Relaxed crystal structures

CaMg4Te5 (R-3m), relaxed in r2SCAN+rVV10:
{"group": "R-3m", "cell": {"a": 4.246, "c": 52.164}, "sites": [["Ca", "3a", 0, 0, 0], ["Mg", "6c", 0, 0, 0.1992], ["Mg", "6c", 0, 0, 0.4022], ["Te", "6c", 0, 0, 0.1016], ["Te", "6c", 0, 0, 0.2961], ["Te", "3b", 0, 0, 0.5]]}

In4GaTe5 (Cmcm), relaxed in r2SCAN+rVV10:
{"group": "Cmcm", "cell": {"a": 21.325, "b": 7.383, "c": 17.725}, "sites": [["Ga", "8f", 0, 0.3333, 0.1801], ["In", "16h", 0.1993, 0.3389, 0.1717], ["In", "16h", 0.3995, 0.3327, 0.1723], ["Te", "8f", 0, 0.645, 0.102], ["Te", "16h", 0.2009, 0.6722, 0.0914], ["Te", "16h", 0.407, 0.677, 0.1013]]}

Nd4PoTe5 (Pmc21), relaxed in r2SCAN+rVV10:
{"group": "Pmc2_1", "cell": {"a": 4.437, "b": 12.027, "c": 12.33}, "sites": [["Nd", "2a", 0, 0.0619, 0.986], ["Nd", "2a", 0, 0.2452, 0.3037], ["Nd", "2b", 0.5, 0.4343, 0.0193], ["Nd", "2b", 0.5, 0.2475, 0.7014], ["Po", "2a", 0, 0.6278, 0.0457], ["Te", "2a", 0, 0.3062, 0.8834], ["Te", "2a", 0, 0.9504, 0.2286], ["Te", "2b", 0.5, 0.8741, 0.9598], ["Te", "2b", 0.5, 0.1912, 0.1207], ["Te", "2b", 0.5, 0.555, 0.778]]}
